Relaxed structures: C2/m CuAl(001) on R-3m RbLaS2(0001)

4 cells of CuAl(001) on 6 of RbLaS2(0001), with [1-30] along [1-210]; the film is strained by +4.0% and −4.9% in the plane and +0.4% along its normal. The learned potential PET-MAD placed the film on the substrate, for up to three pairs of terminations. DFT then relaxed up to 6 Å on each side of the interface, with the rest of the substrate held and the rest of the film rigid, and the same atoms of each slab alone.

The interface (60 Al, 60 Cu, 18 La, 18 Rb and 36 S atoms), relaxed in r2SCAN+rVV10:
192
Lattice="-8.5906 0 0 -2.1476 -11.1595 0 0 0 53.76" pbc="T T F"
Rb -8.628 -7.46 6.73
Rb -2.185 -3.741 6.73
Rb -4.333 -0.021 6.73
S -6.481 -8.699 8.682
S -2.128 -8.666 8.744
S -8.628 -4.979 8.682
S -4.275 -4.946 8.744
S -2.186 -1.259 8.682
S -6.423 -1.226 8.744
La -4.284 -9.912 10.189
La -6.432 -6.192 10.189
La -8.579 -2.472 10.189
La -8.615 -9.93 10.273
La -2.172 -6.21 10.273
La -4.32 -2.49 10.273
S -6.421 -11.144 11.763
S -4.324 -7.454 11.756
S -8.568 -7.424 11.763
S -6.471 -3.734 11.756
S -2.126 -3.704 11.763
S -0.028 -0.014 11.756
Rb -6.443 -8.68 13.997
Rb -2.148 -8.68 13.997
Rb -8.591 -4.96 13.997
Rb -4.295 -4.96 13.997
Rb -6.443 -1.24 13.997
Rb -2.148 -1.24 13.997
S -8.591 -9.919 16.274
S -4.295 -9.919 16.274
S -6.443 -6.2 16.274
S -2.148 -6.2 16.274
S -8.591 -2.48 16.274
S -4.295 -2.48 16.274
La -8.591 -7.44 17.801
La -4.295 -7.44 17.801
La -6.443 -3.72 17.801
La -2.148 -3.72 17.801
La -4.295 0 17.801
La 0 0 17.801
S -6.443 -8.68 19.328
S -2.148 -8.68 19.328
S -8.591 -4.96 19.328
S -4.295 -4.96 19.328
S -6.443 -1.24 19.328
S -2.148 -1.24 19.328
Rb -8.591 -9.919 21.604
Rb -4.295 -9.919 21.604
Rb -6.443 -6.2 21.604
Rb -2.148 -6.2 21.604
Rb -8.591 -2.48 21.604
Rb -4.295 -2.48 21.604
S -8.624 -7.444 23.834
S -4.314 -0.032 23.843
S -10.717 -11.152 23.873
S -4.264 -7.41 23.858
S -6.411 -3.716 23.878
S -2.174 -3.735 23.861
La -6.43 -8.672 25.303
La -2.172 -8.682 25.431
La -8.581 -4.952 25.367
La -6.461 -1.269 25.444
La -2.131 -1.241 25.372
La -4.303 -4.968 25.479
S -4.337 -9.922 26.844
S -6.473 -6.239 26.839
S -8.563 -9.905 26.856
S -2.103 -6.181 26.947
S -8.62 -2.505 26.873
S -4.253 -2.461 26.954
Rb -6.455 -11.065 28.869
Rb -8.511 -7.513 28.872
Rb -2.077 -3.682 29.061
Cu -1.843 -8.959 31.674
Cu -7.744 -6.14 31.733
Cu -5.059 -3.374 31.65
Cu -2.368 -0.588 31.719
Cu -4.376 -9.237 31.767
Cu -1.695 -6.454 31.8
Cu -7.601 -3.655 31.764
Cu -4.915 -0.892 31.848
Al -8.714 -10.556 32.772
Al -6.02 -7.741 32.766
Al -3.35 -4.985 32.778
Al -0.64 -2.16 32.78
Al -3.38 -2.317 32.949
Al -2.863 -10.633 32.982
Al -8.762 -7.878 32.953
Al -6.074 -5.043 32.978
Al -5.88 -10.466 33.297
Al -3.191 -7.709 33.307
Al -9.116 -4.886 33.294
Al -6.419 -2.143 33.315
Cu -10.021 -9.326 34.62
Cu -7.45 -9.057 34.559
Cu -7.35 -6.522 34.599
Cu -4.763 -6.277 34.552
Cu -4.649 -3.747 34.626
Cu -2.08 -3.481 34.563
Cu -1.979 -0.948 34.607
Cu -7.983 -0.696 34.555
Al -8.236 -10.963 35.82
Al -5.556 -8.168 35.82
Al -2.867 -5.387 35.823
Al -8.775 -2.591 35.823
Cu -5.806 -10.567 35.87
Al -3.372 -10.175 35.867
Cu -3.122 -7.783 35.876
Al -9.278 -7.383 35.861
Cu -9.027 -4.99 35.872
Al -6.594 -4.595 35.867
Cu -6.343 -2.202 35.879
Al -3.912 -1.8 35.864
Cu -7.52 -8.997 37.133
Cu -4.836 -6.207 37.133
Cu -2.151 -3.417 37.133
Cu -8.057 -0.627 37.133
Cu -10.092 -9.252 37.258
Cu -7.407 -6.462 37.258
Cu -4.723 -3.672 37.258
Cu -2.038 -0.883 37.258
Al -5.802 -10.588 38.419
Al -3.117 -7.798 38.419
Al -9.023 -5.008 38.419
Al -6.339 -2.218 38.419
Al -8.655 -10.579 38.681
Al -5.97 -7.789 38.681
Al -3.286 -4.999 38.681
Al -0.601 -2.209 38.681
Al -2.916 -10.567 38.947
Al -8.822 -7.778 38.947
Al -6.138 -4.988 38.947
Al -3.453 -2.198 38.947
Cu -4.535 -9.114 40.103
Cu -1.85 -6.325 40.103
Cu -7.756 -3.535 40.103
Cu -5.072 -0.745 40.103
Cu -7.107 -9.369 40.233
Cu -4.422 -6.58 40.233
Cu -1.738 -3.79 40.233
Cu -7.644 -1 40.233
Al -5.347 -10.984 41.468
Cu -2.902 -10.602 41.499
Al -9.044 -10.223 41.528
Al -2.663 -8.194 41.468
Cu -8.808 -7.812 41.499
Al -6.36 -7.433 41.528
Al -8.569 -5.405 41.468
Cu -6.123 -5.023 41.499
Al -3.675 -4.643 41.528
Al -5.884 -2.615 41.468
Cu -3.439 -2.233 41.499
Al -0.99 -1.853 41.528
Cu -4.608 -9.037 42.764
Cu -1.923 -6.247 42.764
Cu -7.829 -3.457 42.764
Cu -5.145 -0.667 42.764
Cu -7.174 -9.312 42.863
Cu -4.49 -6.522 42.863
Cu -1.805 -3.732 42.863
Cu -7.711 -0.942 42.863
Al -2.9 -10.62 44.001
Al -8.806 -7.83 44.001
Al -6.122 -5.04 44.001
Al -3.437 -2.251 44.001
Al -5.737 -10.633 44.29
Al -3.052 -7.844 44.29
Al -8.958 -5.054 44.29
Al -6.274 -2.264 44.29
Al -8.601 -10.623 44.547
Al -5.917 -7.833 44.547
Al -3.232 -5.043 44.547
Al -0.548 -2.253 44.547
Cu -10.231 -9.148 45.757
Cu -7.547 -6.358 45.757
Cu -4.862 -3.568 45.757
Cu -2.178 -0.779 45.757
Cu -4.16 -9.466 45.892
Cu -1.476 -6.676 45.892
Cu -7.382 -3.887 45.892
Cu -4.697 -1.097 45.892
Al -2.353 -11.119 46.895
Al -8.259 -8.329 46.895
Al -5.575 -5.539 46.895
Al -2.89 -2.749 46.895
Cu -8.548 -10.699 47.016
Cu -5.864 -7.909 47.016
Cu -3.179 -5.119 47.016
Cu -0.495 -2.329 47.016
Al -6.142 -10.284 47.058
Al -3.458 -7.495 47.058
Al -9.364 -4.705 47.058
Al -6.679 -1.915 47.058

The strained slab of C2/m CuAl(001) alone (60 Al and 60 Cu atoms), relaxed in r2SCAN+rVV10:
120
Lattice="-8.5906 0 0 -2.1476 -11.1595 0 0 0 28.8" pbc="T T F"
Cu -1.83 -8.97 6.711
Cu -7.736 -6.181 6.711
Cu -5.051 -3.391 6.711
Cu -2.367 -0.601 6.711
Cu -4.365 -9.253 6.813
Cu -1.68 -6.463 6.813
Cu -7.586 -3.673 6.813
Cu -4.902 -0.883 6.813
Al -8.699 -10.559 7.809
Al -6.014 -7.769 7.809
Al -3.33 -4.98 7.809
Al -0.645 -2.19 7.809
Al -2.85 -10.668 7.99
Al -8.756 -7.878 7.99
Al -6.072 -5.088 7.99
Al -3.387 -2.298 7.99
Al -5.868 -10.497 8.323
Al -3.183 -7.707 8.323
Al -9.089 -4.917 8.323
Al -6.405 -2.127 8.323
Cu -10.02 -9.336 9.642
Cu -7.441 -9.079 9.582
Cu -7.335 -6.546 9.642
Cu -4.756 -6.29 9.582
Cu -4.651 -3.756 9.642
Cu -2.071 -3.5 9.582
Cu -1.966 -0.966 9.642
Cu -7.977 -0.71 9.582
Al -8.231 -10.978 10.848
Al -5.546 -8.188 10.848
Al -2.862 -5.398 10.848
Al -8.768 -2.608 10.848
Cu -5.8 -10.585 10.898
Al -3.369 -10.186 10.89
Cu -3.116 -7.795 10.898
Al -9.275 -7.396 10.89
Cu -9.022 -5.005 10.898
Al -6.591 -4.606 10.89
Cu -6.337 -2.215 10.898
Al -3.906 -1.816 10.89
Cu -7.514 -9.011 12.156
Cu -4.83 -6.222 12.156
Cu -2.145 -3.432 12.156
Cu -8.051 -0.642 12.156
Cu -10.086 -9.267 12.281
Cu -7.401 -6.477 12.281
Cu -4.717 -3.687 12.281
Cu -2.032 -0.897 12.281
Al -5.796 -10.603 13.443
Al -3.111 -7.813 13.443
Al -9.017 -5.023 13.443
Al -6.333 -2.233 13.443
Al -8.649 -10.593 13.705
Al -5.964 -7.803 13.705
Al -3.28 -5.013 13.705
Al -0.595 -2.224 13.705
Al -2.91 -10.582 13.971
Al -8.816 -7.792 13.971
Al -6.132 -5.002 13.971
Al -3.447 -2.213 13.971
Cu -4.529 -9.129 15.127
Cu -1.844 -6.339 15.127
Cu -7.75 -3.549 15.127
Cu -5.066 -0.76 15.127
Cu -7.101 -9.384 15.256
Cu -4.416 -6.594 15.256
Cu -1.732 -3.804 15.256
Cu -7.638 -1.014 15.256
Al -5.341 -10.999 16.491
Cu -2.896 -10.617 16.522
Al -2.657 -8.209 16.491
Cu -8.802 -7.827 16.522
Al -8.563 -5.419 16.491
Cu -6.117 -5.037 16.522
Al -5.878 -2.63 16.491
Cu -3.433 -2.247 16.522
Al -9.038 -10.238 16.552
Al -6.354 -7.448 16.552
Al -3.669 -4.658 16.552
Al -0.984 -1.868 16.552
Cu -4.602 -9.052 17.788
Cu -1.917 -6.262 17.788
Cu -7.823 -3.472 17.788
Cu -5.139 -0.682 17.788
Cu -7.168 -9.326 17.887
Cu -4.484 -6.537 17.887
Cu -1.799 -3.747 17.887
Cu -7.705 -0.957 17.887
Al -2.894 -10.635 19.024
Al -8.8 -7.845 19.024
Al -6.116 -5.055 19.024
Al -3.431 -2.265 19.024
Al -5.731 -10.648 19.314
Al -3.046 -7.858 19.314
Al -8.952 -5.068 19.314
Al -6.268 -2.279 19.314
Al -8.595 -10.638 19.571
Al -5.911 -7.848 19.571
Al -3.226 -5.058 19.571
Al -0.542 -2.268 19.571
Cu -10.225 -9.163 20.781
Cu -7.541 -6.373 20.781
Cu -4.856 -3.583 20.781
Cu -2.172 -0.793 20.781
Cu -4.154 -9.481 20.916
Cu -1.47 -6.691 20.916
Cu -7.376 -3.901 20.916
Cu -4.691 -1.111 20.916
Al -2.347 -11.133 21.919
Al -8.253 -8.343 21.919
Al -5.569 -5.554 21.919
Al -2.884 -2.764 21.919
Cu -8.542 -10.714 22.04
Cu -5.858 -7.924 22.04
Cu -3.173 -5.134 22.04
Cu -0.489 -2.344 22.04
Al -6.136 -10.299 22.082
Al -3.451 -7.509 22.082
Al -9.357 -4.719 22.082
Al -6.673 -1.929 22.082

The interface (60 Al, 60 Cu, 18 La, 18 Rb and 36 S atoms), relaxed in r2SCAN+rVV10:
192
Lattice="-8.5906 0 0 -2.1476 -11.1595 0 0 0 56" pbc="T T F"
Rb -8.628 -7.46 7.571
Rb -2.185 -3.741 7.571
Rb -4.333 -0.021 7.571
S -6.481 -8.699 9.523
S -8.628 -4.979 9.523
S -2.186 -1.259 9.523
S -2.128 -8.666 9.585
S -4.275 -4.946 9.585
S -6.423 -1.226 9.585
La -4.284 -9.912 11.03
La -6.432 -6.192 11.03
La -8.579 -2.472 11.03
La -8.615 -9.93 11.114
La -2.172 -6.21 11.114
La -4.32 -2.49 11.114
S -6.421 -11.144 12.604
S -4.324 -7.454 12.597
S -8.568 -7.424 12.604
S -6.471 -3.734 12.597
S -2.126 -3.704 12.604
S -0.028 -0.014 12.597
Rb -6.443 -8.68 14.838
Rb -2.148 -8.68 14.838
Rb -8.591 -4.96 14.838
Rb -4.295 -4.96 14.838
Rb -6.443 -1.24 14.838
Rb -2.148 -1.24 14.838
S -8.591 -9.919 17.115
S -4.295 -9.919 17.115
S -6.443 -6.2 17.115
S -2.148 -6.2 17.115
S -8.591 -2.48 17.115
S -4.295 -2.48 17.115
La -8.591 -7.44 18.642
La -4.295 -7.44 18.642
La -6.443 -3.72 18.642
La -2.148 -3.72 18.642
La -4.295 0 18.642
La 0 0 18.642
S -6.443 -8.68 20.169
S -2.148 -8.68 20.169
S -8.591 -4.96 20.169
S -4.295 -4.96 20.169
S -6.443 -1.24 20.169
S -2.148 -1.24 20.169
Rb -8.591 -9.919 22.445
Rb -4.295 -9.919 22.445
Rb -6.443 -6.2 22.445
Rb -2.148 -6.2 22.445
Rb -8.591 -2.48 22.445
Rb -4.295 -2.48 22.445
S -10.71 -11.144 24.715
S -8.618 -7.449 24.687
S -4.269 -7.418 24.708
S -6.415 -3.699 24.717
S -2.174 -3.733 24.691
S -4.326 -0.017 24.694
La -6.431 -8.667 26.18
La -8.577 -4.948 26.192
La -2.135 -1.232 26.191
La -2.167 -8.684 26.285
La -4.311 -4.968 26.289
La -6.467 -1.25 26.295
S -4.329 -9.932 27.69
S -6.472 -6.217 27.702
S -8.631 -2.498 27.71
S -8.562 -9.887 27.764
S -2.108 -6.177 27.773
S -4.259 -2.463 27.777
Rb -6.415 -11.119 29.721
Rb -8.527 -7.401 29.761
Rb -2.119 -3.713 29.779
Al -7.506 -5.107 33.05
Cu -6.681 -11.122 33.139
Al -4.279 -10.692 33.073
Cu -4.015 -8.322 33.116
Al -1.645 -7.887 33.115
Cu -1.314 -5.535 33.092
Cu -7.213 -2.735 33.123
Al -4.829 -2.327 33.059
Al -3.723 -5.946 33.216
Al -6.939 -0.363 33.224
Al -6.388 -8.757 33.28
Al -0.984 -3.192 33.352
Cu -2.316 -9.869 34.22
Cu -8.215 -7.086 34.185
Cu -5.535 -4.293 34.2
Cu -2.843 -1.51 34.199
Cu -8.376 -9.565 34.359
Cu -5.684 -6.77 34.353
Cu -3.01 -3.989 34.352
Cu -0.31 -1.181 34.366
Al -6.771 -11.026 35.59
Al -4.08 -8.239 35.577
Al -1.398 -5.458 35.565
Al -7.308 -2.66 35.582
Al -3.906 -11.037 35.823
Al -9.8 -8.249 35.831
Al -7.129 -5.456 35.81
Al -4.444 -2.663 35.812
Al -9.647 -11.026 36.12
Al -6.962 -8.228 36.118
Al -4.278 -5.444 36.112
Al -1.603 -2.653 36.131
Cu -5.344 -9.708 37.273
Cu -2.659 -6.918 37.271
Cu -8.565 -4.132 37.271
Cu -5.879 -1.342 37.275
Cu -2.768 -9.451 37.39
Cu -8.672 -6.659 37.388
Cu -5.988 -3.874 37.385
Cu -3.304 -1.083 37.391
Al -7.198 -10.639 38.63
Al -4.514 -7.849 38.63
Al -1.829 -5.059 38.63
Al -7.735 -2.269 38.63
Cu -9.644 -11.021 38.661
Al -9.408 -8.61 38.69
Cu -6.959 -8.231 38.661
Al -6.723 -5.82 38.69
Cu -4.275 -5.441 38.661
Al -4.038 -3.031 38.69
Cu -1.59 -2.651 38.661
Al -1.354 -0.241 38.69
Cu -5.261 -9.784 39.927
Cu -2.577 -6.994 39.927
Cu -8.483 -4.204 39.927
Cu -5.798 -1.414 39.927
Cu -2.69 -9.528 40.052
Cu -8.596 -6.738 40.052
Cu -5.911 -3.949 40.052
Cu -3.227 -1.159 40.052
Al -9.665 -10.982 41.214
Al -6.98 -8.192 41.214
Al -4.296 -5.402 41.214
Al -1.611 -2.613 41.214
Al -6.812 -10.992 41.476
Al -4.127 -8.202 41.476
Al -1.443 -5.412 41.476
Al -7.349 -2.622 41.476
Al -3.96 -11.003 41.742
Al -9.866 -8.213 41.742
Al -7.181 -5.423 41.742
Al -4.497 -2.633 41.742
Cu -8.247 -9.666 42.898
Cu -5.563 -6.876 42.898
Cu -2.878 -4.086 42.898
Cu -8.784 -1.296 42.898
Cu -5.675 -9.411 43.027
Cu -2.99 -6.621 43.027
Cu -8.896 -3.831 43.027
Cu -6.212 -1.041 43.027
Cu -3.959 -10.977 44.273
Al -10.114 -10.583 44.257
Al -3.708 -8.582 44.32
Cu -9.865 -8.187 44.273
Al -7.429 -7.793 44.257
Al -9.614 -5.792 44.32
Cu -7.18 -5.397 44.273
Al -4.745 -5.003 44.257
Al -6.929 -3.002 44.32
Cu -4.495 -2.607 44.273
Al -2.06 -2.213 44.257
Al -4.244 -0.212 44.32
Cu -8.169 -9.742 45.525
Cu -5.484 -6.952 45.525
Cu -2.8 -4.162 45.525
Cu -8.706 -1.372 45.525
Cu -5.605 -9.466 45.599
Cu -2.92 -6.677 45.599
Cu -8.826 -3.887 45.599
Cu -6.142 -1.097 45.599
Al -4.019 -10.917 46.812
Al -9.925 -8.127 46.812
Al -7.241 -5.337 46.812
Al -4.556 -2.547 46.812
Al -9.623 -11.033 47.161
Al -6.939 -8.243 47.161
Al -4.254 -5.454 47.161
Al -1.57 -2.664 47.161
Al -6.868 -10.953 47.363
Al -4.184 -8.163 47.363
Al -1.499 -5.373 47.363
Al -7.405 -2.583 47.363
Cu -2.546 -9.63 48.355
Cu -8.453 -6.84 48.355
Cu -5.768 -4.05 48.355
Cu -3.083 -1.26 48.355
Cu -8.572 -9.371 48.465
Cu -5.888 -6.581 48.465
Cu -3.203 -3.791 48.465
Cu -0.519 -1.001 48.465

The strained slab of C2/m CuAl(001) alone (60 Al and 60 Cu atoms), relaxed in r2SCAN+rVV10:
120
Lattice="-8.5906 0 0 -2.1476 -11.1595 0 0 0 28.8" pbc="T T F"
Cu -6.689 -11.104 6.743
Al -4.298 -10.68 6.689
Cu -4.004 -8.313 6.744
Al -1.613 -7.89 6.689
Cu -1.319 -5.524 6.743
Al -7.518 -5.101 6.69
Cu -7.226 -2.734 6.743
Al -4.834 -2.311 6.69
Al -6.397 -8.734 6.876
Al -3.712 -5.945 6.877
Al -1.028 -3.155 6.877
Al -6.935 -0.365 6.876
Cu -2.317 -9.862 7.826
Cu -8.224 -7.072 7.828
Cu -5.539 -4.282 7.828
Cu -2.854 -1.492 7.828
Cu -8.374 -9.553 7.98
Cu -5.689 -6.763 7.979
Cu -3.005 -3.973 7.979
Cu -0.32 -1.183 7.98
Al -6.771 -11.021 9.201
Al -4.086 -8.231 9.201
Al -1.402 -5.441 9.201
Al -7.308 -2.651 9.201
Al -3.906 -11.027 9.44
Al -9.812 -8.237 9.44
Al -7.127 -5.447 9.44
Al -4.442 -2.657 9.441
Al -9.65 -11.014 9.739
Al -6.966 -8.225 9.739
Al -4.281 -5.435 9.739
Al -1.597 -2.645 9.739
Cu -5.345 -9.701 10.897
Cu -2.66 -6.911 10.897
Cu -8.566 -4.121 10.897
Cu -5.882 -1.331 10.897
Cu -2.769 -9.442 11.009
Cu -8.675 -6.652 11.009
Cu -5.991 -3.862 11.009
Cu -3.306 -1.072 11.009
Al -7.203 -10.627 12.25
Al -4.518 -7.837 12.25
Al -1.834 -5.047 12.25
Al -7.74 -2.257 12.25
Cu -9.648 -11.009 12.281
Al -9.412 -8.598 12.31
Cu -6.964 -8.219 12.281
Al -6.727 -5.808 12.31
Cu -4.279 -5.429 12.281
Al -4.043 -3.019 12.31
Cu -1.595 -2.639 12.281
Al -1.358 -0.229 12.31
Cu -5.266 -9.772 13.547
Cu -2.581 -6.982 13.547
Cu -8.488 -4.192 13.547
Cu -5.803 -1.402 13.547
Cu -2.694 -9.516 13.672
Cu -8.6 -6.726 13.672
Cu -5.916 -3.937 13.672
Cu -3.231 -1.147 13.672
Al -9.669 -10.97 14.834
Al -6.985 -8.18 14.834
Al -4.3 -5.391 14.834
Al -1.616 -2.601 14.834
Al -6.816 -10.98 15.095
Al -4.132 -8.19 15.095
Al -1.447 -5.4 15.095
Al -7.353 -2.61 15.095
Al -3.964 -10.991 15.362
Al -9.87 -8.201 15.362
Al -7.186 -5.411 15.362
Al -4.501 -2.621 15.362
Cu -8.252 -9.654 16.518
Cu -5.567 -6.864 16.518
Cu -2.883 -4.074 16.518
Cu -8.789 -1.284 16.518
Cu -5.68 -9.399 16.647
Cu -2.995 -6.609 16.647
Cu -8.901 -3.819 16.647
Cu -6.216 -1.029 16.647
Cu -3.963 -10.965 17.892
Al -10.118 -10.571 17.877
Al -3.712 -8.57 17.94
Cu -9.869 -8.175 17.892
Al -7.434 -7.781 17.877
Al -9.618 -5.78 17.94
Cu -7.184 -5.385 17.892
Al -4.749 -4.991 17.877
Al -6.934 -2.99 17.94
Cu -4.5 -2.595 17.892
Al -2.065 -2.201 17.877
Al -4.249 -0.2 17.94
Cu -8.173 -9.73 19.145
Cu -5.489 -6.94 19.145
Cu -2.804 -4.15 19.145
Cu -8.71 -1.36 19.145
Cu -5.609 -9.454 19.219
Cu -2.925 -6.665 19.219
Cu -8.831 -3.875 19.219
Cu -6.146 -1.085 19.219
Al -4.024 -10.905 20.431
Al -9.93 -8.115 20.431
Al -7.245 -5.325 20.431
Al -4.561 -2.535 20.431
Al -9.628 -11.021 20.781
Al -6.943 -8.232 20.781
Al -4.259 -5.442 20.781
Al -1.574 -2.652 20.781
Al -6.873 -10.941 20.983
Al -4.188 -8.151 20.983
Al -1.504 -5.361 20.983
Al -7.41 -2.571 20.983
Cu -2.551 -9.618 21.974
Cu -8.457 -6.828 21.974
Cu -5.772 -4.038 21.974
Cu -3.088 -1.248 21.974
Cu -8.577 -9.359 22.084
Cu -5.893 -6.569 22.084
Cu -3.208 -3.779 22.084
Cu -0.523 -0.989 22.084

The interface (60 Al, 60 Cu, 18 La, 18 Rb and 36 S atoms), relaxed in r2SCAN+rVV10:
192
Lattice="-8.5906 0 0 -2.1476 -11.1595 0 0 0 53.76" pbc="T T F"
Rb -8.628 -7.46 6.659
Rb -2.185 -3.741 6.659
Rb -4.333 -0.021 6.659
S -6.481 -8.699 8.611
S -8.628 -4.979 8.611
S -2.186 -1.259 8.611
S -2.128 -8.666 8.673
S -4.275 -4.946 8.673
S -6.423 -1.226 8.673
La -4.284 -9.912 10.118
La -6.432 -6.192 10.118
La -8.579 -2.472 10.118
La -8.615 -9.93 10.202
La -2.172 -6.21 10.202
La -4.32 -2.49 10.202
S -6.421 -11.144 11.693
S -4.324 -7.454 11.685
S -8.568 -7.424 11.693
S -6.471 -3.734 11.685
S -2.126 -3.704 11.693
S -0.028 -0.014 11.685
Rb -6.443 -8.68 13.926
Rb -2.148 -8.68 13.926
Rb -8.591 -4.96 13.926
Rb -4.295 -4.96 13.926
Rb -6.443 -1.24 13.926
Rb -2.148 -1.24 13.926
S -8.591 -9.919 16.203
S -4.295 -9.919 16.203
S -6.443 -6.2 16.203
S -2.148 -6.2 16.203
S -8.591 -2.48 16.203
S -4.295 -2.48 16.203
La -8.591 -7.44 17.73
La -4.295 -7.44 17.73
La -6.443 -3.72 17.73
La -2.148 -3.72 17.73
La -4.295 0 17.73
La 0 0 17.73
S -6.443 -8.68 19.257
S -2.148 -8.68 19.257
S -8.591 -4.96 19.257
S -4.295 -4.96 19.257
S -6.443 -1.24 19.257
S -2.148 -1.24 19.257
Rb -8.591 -9.919 21.533
Rb -4.295 -9.919 21.533
Rb -6.443 -6.2 21.533
Rb -2.148 -6.2 21.533
Rb -8.591 -2.48 21.533
Rb -4.295 -2.48 21.533
S -10.71 -11.15 23.802
S -8.614 -7.473 23.768
S -4.274 -7.432 23.799
S -6.41 -3.692 23.779
S -2.182 -3.722 23.758
S -4.317 -0.013 23.779
La -8.579 -4.953 25.226
La -6.429 -8.681 25.294
La -2.14 -1.23 25.293
La -2.17 -8.706 25.377
La -4.317 -4.96 25.361
La -6.448 -1.246 25.392
S -8.613 -2.517 26.746
S -4.337 -9.948 26.801
S -6.487 -6.202 26.753
S -2.117 -6.179 26.781
S -8.548 -9.902 26.86
S -4.25 -2.457 26.864
Rb -8.592 -7.357 28.805
Rb -2.047 -3.766 28.813
Rb -6.417 -11.133 29.016
Cu -9.594 -11.005 31.726
Cu -6.602 -5.856 31.694
Cu -4.228 -5.408 31.744
Cu -3.936 -3.042 31.726
Cu -1.244 -0.26 31.678
Cu -9.278 -8.658 31.764
Cu -6.91 -8.216 31.788
Cu -1.57 -2.599 31.831
Al -2.73 -9.416 32.799
Al -8.626 -6.618 32.821
Al -5.957 -3.834 32.794
Al -3.272 -1.025 32.822
Al -7.606 -10.208 32.886
Al -4.913 -7.402 32.857
Al -2.246 -4.62 32.885
Al -8.139 -1.82 32.861
Cu -5.158 -9.802 32.979
Cu -2.465 -7.026 32.98
Cu -8.387 -4.226 32.981
Cu -5.696 -1.448 32.979
Cu -6.708 -5.754 34.246
Cu -1.34 -0.179 34.242
Cu -9.484 -11.099 34.339
Cu -9.398 -8.543 34.272
Cu -4.114 -5.523 34.341
Cu -4.027 -2.966 34.26
Cu -6.793 -8.307 34.351
Cu -1.423 -2.731 34.359
Al -5.2 -9.752 35.507
Al -2.516 -6.961 35.508
Al -8.42 -4.173 35.51
Al -5.737 -1.381 35.506
Al -2.356 -9.751 35.73
Al -8.252 -6.957 35.736
Al -5.575 -4.169 35.728
Al -2.885 -1.377 35.735
Al -8.055 -9.771 36.007
Al -5.369 -6.98 36.002
Al -2.689 -4.193 36.006
Al -8.591 -1.4 36.003
Cu -3.774 -8.431 37.186
Cu -1.089 -5.641 37.186
Cu -6.995 -2.851 37.186
Cu -4.311 -0.061 37.186
Cu -3.886 -10.966 37.315
Cu -9.792 -8.176 37.315
Cu -7.107 -5.386 37.315
Cu -4.423 -2.596 37.315
Al -5.646 -9.351 38.55
Al -2.961 -6.561 38.55
Al -8.867 -3.771 38.55
Al -6.183 -0.981 38.55
Al -1.949 -10.112 38.61
Cu -8.091 -9.733 38.581
Al -7.855 -7.322 38.61
Cu -5.407 -6.943 38.581
Al -5.17 -4.532 38.61
Cu -2.722 -4.153 38.581
Al -2.486 -1.742 38.61
Cu -8.628 -1.363 38.581
Cu -3.709 -8.496 39.847
Cu -9.615 -5.706 39.847
Cu -6.931 -2.916 39.847
Cu -4.246 -0.126 39.847
Cu -3.822 -11.03 39.972
Cu -9.728 -8.24 39.972
Cu -7.043 -5.451 39.972
Cu -4.359 -2.661 39.972
Al -8.112 -9.694 41.134
Al -5.428 -6.904 41.134
Al -2.743 -4.115 41.134
Al -8.649 -1.325 41.134
Al -5.259 -9.704 41.395
Al -2.575 -6.914 41.395
Al -8.481 -4.124 41.395
Al -5.796 -1.334 41.395
Al -2.407 -9.715 41.661
Al -8.313 -6.925 41.661
Al -5.629 -4.135 41.661
Al -2.944 -1.345 41.661
Cu -6.688 -8.381 42.818
Cu -4.003 -5.591 42.818
Cu -1.319 -2.801 42.818
Cu -7.225 -0.011 42.818
Cu -6.808 -10.901 42.907
Cu -4.123 -8.111 42.907
Cu -1.439 -5.321 42.907
Cu -7.345 -2.531 42.907
Cu -2.42 -9.671 44.149
Cu -8.326 -6.881 44.149
Cu -5.641 -4.091 44.149
Cu -2.957 -1.301 44.149
Al -4.86 -10.056 44.228
Al -8.563 -9.29 44.2
Al -2.176 -7.266 44.228
Al -5.878 -6.5 44.2
Al -8.082 -4.476 44.228
Al -3.194 -3.711 44.2
Al -5.397 -1.686 44.228
Al -0.509 -0.921 44.2
Cu -6.751 -10.948 45.55
Cu -6.64 -8.429 45.49
Cu -4.067 -8.158 45.55
Cu -3.956 -5.639 45.49
Cu -1.382 -5.369 45.55
Cu -1.271 -2.849 45.49
Cu -7.288 -2.579 45.55
Cu -7.177 -0.059 45.49
Al -2.399 -9.692 46.678
Al -8.305 -6.902 46.678
Al -5.62 -4.112 46.678
Al -2.936 -1.322 46.678
Al -5.246 -9.708 47.177
Al -8.175 -9.647 47.168
Al -5.491 -6.857 47.168
Al -2.561 -6.918 47.177
Al -8.467 -4.128 47.177
Al -2.806 -4.067 47.168
Al -8.712 -1.278 47.168
Al -5.782 -1.338 47.177
